Relaxed structures from a DFT study of these cases:
- (cyclopentadienyl)tris(dimethylamido)hafnium adsorbed on a full inhibitor layer of 1-hexyne (bound by BuCCH → C6H9* + ½ H2; 6.3 per nm²) on bare Ru(0001)
- the reaction HfCp(NMe2)3 → C11H22HfN3* + H* (by C-H scission; HfCp(NMe2)3 = (cyclopentadienyl)tris(dimethylamido)hafnium) at a full inhibitor layer of 1-hexyne (bound by BuCCH → C6H9* + ½ H2; 6.3 per nm²) on bare Ru(0001)
- the reaction HfCp(NMe2)3 → Hf(C5H5)(NMe2)2* + NMe2* (HfCp(NMe2)3 = (cyclopentadienyl)tris(dimethylamido)hafnium) at a full inhibitor layer of 1-hexyne (bound by BuCCH → C6H9* + ½ H2; 6.3 per nm²) on bare Ru(0001)
- (cyclopentadienyl)tris(dimethylamido)hafnium adsorbed on a full inhibitor layer of 1-hexyne (bound by BuCCH → C6H9* + ½ H2; 6.3 per nm²), less one molecule per cell, on bare Ru(0001)
- the reaction HfCp(NMe2)3 → C11H22HfN3* + H* (by C-H scission; HfCp(NMe2)3 = (cyclopentadienyl)tris(dimethylamido)hafnium) at a full inhibitor layer of 1-hexyne (bound by BuCCH → C6H9* + ½ H2; 6.3 per nm²), less one molecule per cell, on bare Ru(0001)
- the reaction HfCp(NMe2)3 → Hf(C5H5)(NMe2)2* + NMe2* (HfCp(NMe2)3 = (cyclopentadienyl)tris(dimethylamido)hafnium) at a full inhibitor layer of 1-hexyne (bound by BuCCH → C6H9* + ½ H2; 6.3 per nm²), less one molecule per cell, on bare Ru(0001)

They can include metastable forms and reference structures, such as a clean host or a free molecule. Learned potentials proposed many of the starting structures, and made any amorphous part.

A slab (C65H104HfN3Ru100), relaxed in r2SCAN+rVV10 with the first 50 atoms held:
273
Lattice="13.485 0 0 -6.7425 11.6784 0 0 0 32.5" pbc="T T F"
Ru 0 1.557 6
Ru 2.697 1.557 6
Ru 5.394 1.557 6
Ru 8.091 1.557 6
Ru 10.788 1.557 6
Ru -1.349 3.893 6
Ru 1.348 3.893 6
Ru 4.045 3.893 6
Ru 6.742 3.893 6
Ru 9.439 3.893 6
Ru -2.697 6.229 6
Ru 0 6.229 6
Ru 2.697 6.229 6
Ru 5.394 6.229 6
Ru 8.091 6.229 6
Ru -4.046 8.564 6
Ru -1.349 8.564 6
Ru 1.348 8.564 6
Ru 4.045 8.564 6
Ru 6.742 8.564 6
Ru -5.394 10.9 6
Ru -2.697 10.9 6
Ru 0 10.9 6
Ru 2.697 10.9 6
Ru 5.394 10.9 6
Ru 1.348 0.779 8.126
Ru 4.045 0.779 8.126
Ru 6.742 0.779 8.126
Ru 9.439 0.779 8.126
Ru 12.136 0.779 8.126
Ru 0 3.114 8.126
Ru 2.697 3.114 8.126
Ru 5.394 3.114 8.126
Ru 8.091 3.114 8.126
Ru 10.788 3.114 8.126
Ru -1.349 5.45 8.126
Ru 1.348 5.45 8.126
Ru 4.045 5.45 8.126
Ru 6.742 5.45 8.126
Ru 9.439 5.45 8.126
Ru -2.697 7.786 8.126
Ru 0 7.786 8.126
Ru 2.697 7.786 8.126
Ru 5.394 7.786 8.126
Ru 8.091 7.786 8.126
Ru -4.046 10.121 8.126
Ru -1.349 10.121 8.126
Ru 1.348 10.121 8.126
Ru 4.045 10.121 8.126
Ru 6.742 10.121 8.126
Ru 5.402 1.549 10.226
Ru 2.701 1.565 10.223
Ru 8.084 1.551 10.226
Ru -1.339 3.9 10.222
Ru 1.354 3.888 10.231
Ru 4.043 3.903 10.223
Ru 9.439 3.904 10.221
Ru -2.684 6.228 10.229
Ru 2.699 6.229 10.218
Ru 5.403 6.228 10.223
Ru 8.081 6.226 10.22
Ru -4.042 8.574 10.223
Ru -1.339 8.559 10.226
Ru 1.337 8.566 10.227
Ru 4.054 8.57 10.206
Ru -5.403 10.899 10.229
Ru -2.699 10.905 10.224
Ru 2.698 10.905 10.23
Ru 5.404 10.899 10.201
Ru -0.001 1.56 10.261
Ru 10.798 1.555 10.254
Ru 6.749 3.93 10.272
Ru -0.001 6.249 10.283
Ru 6.748 8.6 10.273
Ru 0.007 10.925 10.285
Ru 4.053 0.727 12.323
Ru 9.406 0.715 12.339
Ru 0.093 3.066 12.346
Ru 2.655 3.11 12.281
Ru 5.363 3.14 12.33
Ru 8.133 3.108 12.343
Ru 10.75 3.069 12.311
Ru 1.42 5.414 12.29
Ru 4.036 5.377 12.325
Ru 9.406 5.412 12.31
Ru -2.68 7.718 12.318
Ru 2.701 7.737 12.294
Ru 5.359 7.801 12.34
Ru 8.126 7.783 12.335
Ru -4.07 10.067 12.341
Ru -1.386 10.118 12.349
Ru 4.079 10.086 12.302
Ru 1.395 0.819 12.352
Ru -1.37 5.417 12.383
Ru 1.391 10.087 12.38
Ru 12.119 0.9 12.45
Ru 6.735 0.669 12.59
Ru 6.767 5.354 12.6
Ru -0.005 7.658 12.563
Ru 6.743 10.028 12.599
C -1.334 3.896 13.615
C 5.247 1.818 13.686
C 8.241 1.776 13.737
C 5.216 6.465 13.703
C 1.509 8.686 13.749
C -1.51 8.786 13.716
C 5.234 11.125 13.692
C 8.257 6.48 13.755
C -5.209 11.192 13.76
C -1.303 2.569 14.009
C 5.143 0.558 14.148
C 5.184 5.182 14.121
C 1.573 7.37 14.067
C -1.535 7.499 14.127
C 8.257 0.493 14.151
C 8.362 5.217 14.184
C -5.206 9.91 14.164
C 5.132 9.876 14.163
H 2.721 5.947 15.102
H 1.015 5.639 15.164
C 1.755 6.448 15.23
H 9.637 3.976 15.284
H -4.375 8.376 15.344
H 12.773 1.111 15.443
C 12.183 2.031 15.415
C 8.665 4.465 15.437
H 3.799 8.84 15.385
C -5.166 9.126 15.43
C 4.879 0.047 15.519
H 7.961 3.635 15.542
H 4.111 4.033 15.531
C 5.076 4.552 15.465
H -2.516 6.201 15.477
C -1.652 6.873 15.475
H 7.399 8.536 15.491
C 4.814 9.247 15.474
H -2.207 10.689 15.48
H 0.754 10.72 15.483
H 2.478 10.874 15.515
C 1.558 11.463 15.463
H 11.151 1.728 15.641
H 5.832 3.766 15.565
H 5.448 8.372 15.644
H -0.792 6.224 15.658
H 2.864 0.741 15.851
H 4.074 1.991 15.956
H 5.813 0.046 16.088
C 3.868 0.954 16.232
H 0.266 3.192 16.326
H -1.319 3.951 16.408
H 6.058 6.23 16.371
H -2.681 8.504 16.439
H 4.314 11.119 16.425
H 7.41 1.472 16.471
C -0.8 2.988 16.491
H -0.947 8.646 16.466
C 5.207 5.575 16.588
H 4.333 6.234 16.593
H 9.281 6.195 16.594
C 1.703 7.093 16.612
C -1.765 7.924 16.579
C 8.198 0.73 16.659
C 8.707 5.274 16.735
H 0.823 7.737 16.696
H 2.57 7.748 16.731
C -4.989 9.944 16.705
C 4.887 10.215 16.657
H -5.611 10.845 16.66
H 9.13 1.302 16.752
H -3.958 10.298 16.771
H 5.919 10.548 16.796
H 7.703 5.591 17.012
H 0.805 5.412 17.595
H 2.549 5.378 17.605
H 10.394 4.352 17.687
C 1.688 6.048 17.72
C 3.906 0.844 17.751
H 8.924 3.412 17.781
H 7.131 8.731 17.827
H 3.314 9.313 17.798
H -0.528 1.412 17.929
C -1.017 2.392 17.879
H 6.246 4.258 17.927
C 9.315 4.433 17.857
C 8.147 9.129 17.944
C 4.36 9.598 17.945
H 0.189 11.17 17.873
H 1.786 1.16 18.012
H 11.396 2.195 18.012
C 5.38 4.934 17.955
C -1.745 7.33 17.978
H -4.682 8.251 17.999
C 1.158 11.676 17.961
H 4.849 1.265 18.121
H 2.746 2.631 18.125
H -2.629 6.704 18.119
H -0.887 6.658 18.077
H 1.898 10.884 18.115
H -2.833 11.471 18.059
H 4.516 4.296 18.175
H 4.897 8.666 18.153
C 2.728 1.568 18.385
H 6.42 6.62 18.83
H 0.562 3.43 18.948
H 3.958 11.481 18.942
H 7.15 1.731 19.016
C -0.517 3.272 19.017
H -0.999 4.254 18.996
C 5.561 5.977 19.047
H -0.786 9.009 18.959
H -2.545 9.079 18.971
H 4.68 6.62 19.107
C 1.692 6.663 19.113
C -1.692 8.403 19.056
C 4.463 10.533 19.142
C 7.88 0.929 19.164
H 0.857 7.356 19.24
C -5.252 9.927 19.237
H -5.878 10.82 19.185
H 8.854 1.401 19.32
C 9.047 4.957 19.263
H 2.609 7.229 19.292
H 9.301 6.016 19.361
H -4.235 10.27 19.436
H 5.503 10.761 19.377
H 2.729 1.493 19.474
H 7.993 4.853 19.529
H 1.608 5.9 19.89
H -0.723 2.82 19.99
H 5.607 3.08 20.045
H 9.631 4.407 20.004
H 5.714 5.537 20.034
H 4.008 10.094 20.034
H 7.614 0.401 20.083
H -1.704 7.974 20.061
H 7.906 9.336 20.096
H 3.494 4.685 20.396
C 4.81 2.925 20.756
C 3.69 3.771 20.936
H 7.452 2.727 21.394
H 4.182 7.231 21.385
H 6.64 7.142 21.594
C 4.692 1.842 21.658
H 5.397 1.032 21.771
C 2.883 3.215 21.953
H 8.812 3.371 22.316
H 1.959 3.628 22.332
C 3.503 2.022 22.4
C 7.892 2.772 22.389
C 4.132 6.8 22.398
H 3.191 6.247 22.478
C 6.507 6.697 22.593
H 8.197 1.752 22.673
N 5.269 5.95 22.682
H 7.359 6.047 22.792
Hf 5.049 3.961 23.068
H 4.076 7.642 23.104
H 3.131 1.37 23.176
H 6.526 7.525 23.318
N 6.974 3.344 23.351
H 8.509 4.069 24.613
C 7.614 3.429 24.654
H 7.943 2.439 25.005
N 4.306 4.009 24.967
H 4.522 1.924 25.171
H 4.017 6.074 25.159
H 6.932 3.847 25.394
C 4.102 2.781 25.706
C 3.835 5.154 25.715
H 3.036 2.574 25.891
H 2.757 5.088 25.931
H 4.6 2.822 26.687
H 4.351 5.236 26.684

A slab (C65H104HfN3Ru100), relaxed in r2SCAN+rVV10 with the first 50 atoms held:
273
Lattice="13.485 0 0 -6.7425 11.6784 0 0 0 32.5" pbc="T T F"
Ru 0 1.557 6
Ru 2.697 1.557 6
Ru 5.394 1.557 6
Ru 8.091 1.557 6
Ru 10.788 1.557 6
Ru -1.349 3.893 6
Ru 1.348 3.893 6
Ru 4.045 3.893 6
Ru 6.742 3.893 6
Ru 9.439 3.893 6
Ru -2.697 6.229 6
Ru 0 6.229 6
Ru 2.697 6.229 6
Ru 5.394 6.229 6
Ru 8.091 6.229 6
Ru -4.046 8.564 6
Ru -1.349 8.564 6
Ru 1.348 8.564 6
Ru 4.045 8.564 6
Ru 6.742 8.564 6
Ru -5.394 10.9 6
Ru -2.697 10.9 6
Ru 0 10.9 6
Ru 2.697 10.9 6
Ru 5.394 10.9 6
Ru 1.348 0.779 8.126
Ru 4.045 0.779 8.126
Ru 6.742 0.779 8.126
Ru 9.439 0.779 8.126
Ru 12.136 0.779 8.126
Ru 0 3.114 8.126
Ru 2.697 3.114 8.126
Ru 5.394 3.114 8.126
Ru 8.091 3.114 8.126
Ru 10.788 3.114 8.126
Ru -1.349 5.45 8.126
Ru 1.348 5.45 8.126
Ru 4.045 5.45 8.126
Ru 6.742 5.45 8.126
Ru 9.439 5.45 8.126
Ru -2.697 7.786 8.126
Ru 0 7.786 8.126
Ru 2.697 7.786 8.126
Ru 5.394 7.786 8.126
Ru 8.091 7.786 8.126
Ru -4.046 10.121 8.126
Ru -1.349 10.121 8.126
Ru 1.348 10.121 8.126
Ru 4.045 10.121 8.126
Ru 6.742 10.121 8.126
Ru 2.7 1.565 10.223
Ru 5.402 1.551 10.227
Ru 8.083 1.551 10.226
Ru -1.34 3.9 10.221
Ru 1.353 3.888 10.23
Ru 4.042 3.903 10.222
Ru 9.439 3.905 10.222
Ru -2.685 6.228 10.229
Ru 2.698 6.229 10.217
Ru 5.402 6.226 10.222
Ru 8.081 6.228 10.219
Ru -4.043 8.575 10.224
Ru -1.339 8.559 10.226
Ru 1.336 8.566 10.227
Ru 4.054 8.571 10.207
Ru -5.403 10.899 10.23
Ru -2.698 10.906 10.224
Ru 2.697 10.905 10.229
Ru 5.403 10.9 10.203
Ru -0.002 1.561 10.26
Ru 10.796 1.556 10.253
Ru 6.749 3.931 10.272
Ru -0.002 6.25 10.283
Ru 6.748 8.601 10.273
Ru 0.006 10.927 10.285
Ru 4.054 0.726 12.323
Ru 9.405 0.715 12.338
Ru 0.088 3.067 12.346
Ru 2.653 3.112 12.28
Ru 5.362 3.139 12.329
Ru 8.132 3.109 12.343
Ru 10.752 3.069 12.312
Ru 1.418 5.414 12.29
Ru 4.035 5.377 12.323
Ru 9.405 5.412 12.313
Ru -2.681 7.72 12.319
Ru 2.7 7.737 12.293
Ru 5.359 7.801 12.339
Ru 8.125 7.782 12.335
Ru -4.072 10.069 12.341
Ru 4.078 10.086 12.302
Ru 1.393 0.82 12.352
Ru 12.117 0.898 12.447
Ru -1.37 5.42 12.382
Ru -1.387 10.118 12.35
Ru 1.39 10.087 12.378
Ru 6.735 0.671 12.59
Ru 6.766 5.353 12.6
Ru -0.004 7.66 12.563
Ru 6.742 10.028 12.598
C -1.337 3.903 13.617
C 5.246 1.818 13.689
C 8.24 1.779 13.738
C 5.215 6.466 13.701
C 1.509 8.688 13.748
C -1.511 8.785 13.719
C 5.233 11.127 13.693
C 8.255 6.479 13.756
C -5.212 11.194 13.761
C -1.304 2.578 14.011
C 5.138 0.558 14.148
C 5.181 5.182 14.117
C 1.574 7.373 14.068
C -1.537 7.497 14.126
C 8.257 0.495 14.151
C 8.356 5.215 14.187
C -5.206 9.912 14.163
C 5.132 9.878 14.163
H 2.73 5.963 15.112
H 1.026 5.643 15.173
C 1.761 6.458 15.236
H 9.601 3.945 15.293
H -4.373 8.371 15.334
H 12.788 1.123 15.438
C 12.184 2.034 15.413
C 8.642 4.46 15.442
H 3.808 8.839 15.396
C -5.162 9.124 15.426
C 4.882 0.038 15.517
H 7.915 3.649 15.547
H 4.097 4.041 15.525
C 5.065 4.553 15.46
H -2.503 6.171 15.457
C -1.65 6.856 15.466
H 7.402 8.536 15.491
C 4.822 9.25 15.477
H -2.213 10.683 15.47
H 0.762 10.712 15.476
H 2.485 10.875 15.506
C 1.562 11.46 15.458
H 11.157 1.714 15.637
H 5.816 3.763 15.564
H -0.781 6.215 15.641
H 5.461 8.379 15.645
H 2.876 0.743 15.881
H 4.097 1.985 15.98
H 5.822 0.022 16.076
C 3.887 0.947 16.25
H 0.244 3.227 16.321
H -1.359 3.944 16.424
H 6.055 6.23 16.359
H 4.311 11.118 16.429
H 7.401 1.45 16.489
C -0.815 2.994 16.494
H -2.71 8.444 16.468
H -0.978 8.629 16.481
C 5.201 5.58 16.578
H 4.331 6.244 16.579
H 9.331 6.155 16.608
C 1.703 7.112 16.615
C -1.777 7.885 16.588
C 8.2 0.717 16.663
C 8.701 5.27 16.738
H 0.81 7.737 16.699
H 2.556 7.786 16.722
C -4.976 9.935 16.705
C 4.9 10.222 16.655
H -5.593 10.839 16.668
H 9.126 1.299 16.752
H -3.943 10.282 16.771
H 5.929 10.571 16.775
H 7.711 5.648 16.993
H 0.853 5.414 17.614
H 2.597 5.428 17.618
H 10.304 4.228 17.713
C 1.719 6.075 17.731
C 3.945 0.821 17.767
H 8.763 3.412 17.81
H 7.14 8.723 17.822
H 3.363 9.292 17.824
H -0.489 1.413 17.913
C -1.003 2.381 17.878
H 6.247 4.286 17.931
C 9.234 4.4 17.875
C 5.369 4.946 17.948
C 8.158 9.113 17.939
H 0.22 11.127 17.876
H 11.417 2.154 18.019
C -1.725 7.261 17.973
H -4.676 8.23 17.985
C 4.404 9.605 17.956
C 1.186 11.641 17.958
H 1.83 1.137 18.074
H 4.896 1.234 18.128
H -2.577 6.588 18.099
H -0.836 6.63 18.052
H 1.935 10.853 18.084
H -2.794 11.445 18.065
H 2.793 2.608 18.169
H 4.514 4.294 18.162
H 4.966 8.689 18.166
C 2.781 1.545 18.428
H 6.36 6.661 18.82
H 0.561 3.445 18.941
H 3.954 11.482 18.942
C -0.514 3.264 19.017
H -1.018 4.235 19.007
C 5.517 5.998 19.036
H -2.616 8.929 19.029
H -0.857 8.969 18.986
H 7.158 1.647 19.078
H 4.62 6.619 19.085
C 1.712 6.699 19.12
C -1.721 8.305 19.08
C 4.497 10.555 19.141
C 7.921 0.87 19.179
C -5.23 9.902 19.237
H -5.861 10.792 19.198
H 8.884 1.372 19.307
C 9.002 4.961 19.273
H 2.605 7.308 19.286
H 0.849 7.353 19.255
H 9.358 5.99 19.367
H -4.212 10.248 19.425
H 5.533 10.825 19.352
H 2.806 1.467 19.516
H 7.94 4.965 19.526
H 1.673 5.938 19.903
H -0.702 2.8 19.989
H 5.705 3.171 20.017
H 9.52 4.363 20.028
H 5.677 5.568 20.026
H 4.078 10.109 20.047
H 7.712 0.313 20.095
H -1.689 7.849 20.072
H 7.94 9.304 20.096
H 3.516 4.634 20.518
C 4.941 2.934 20.743
C 3.783 3.709 21.007
H 7.057 6.942 21.412
H 7.669 2.66 21.479
H 4.585 7.277 21.478
H 5.67 1.033 21.642
C 4.917 1.805 21.592
C 3.051 3.059 22.024
C 3.755 1.885 22.39
C 6.973 6.48 22.409
C 8.062 2.648 22.497
H 9.002 3.222 22.491
H 2.126 3.407 22.461
H 7.775 5.747 22.511
C 4.609 6.812 22.477
N 5.686 5.853 22.607
H 3.637 6.339 22.648
H 8.324 1.608 22.748
Hf 5.242 3.901 23.029
H 3.464 1.174 23.148
H 7.145 7.282 23.145
H 4.708 7.627 23.211
N 7.116 3.208 23.436
H 2.814 2.576 24.8
C 7.68 3.234 24.772
H 8.591 3.85 24.809
N 4.265 4.101 24.818
H 7.958 2.225 25.113
H 5.498 5.761 25.246
C 3.167 3.387 25.433
H 6.967 3.641 25.49
H 2.316 4.057 25.634
C 4.687 5.184 25.695
H 3.856 5.875 25.903
H 3.462 2.954 26.4
H 5.038 4.8 26.665
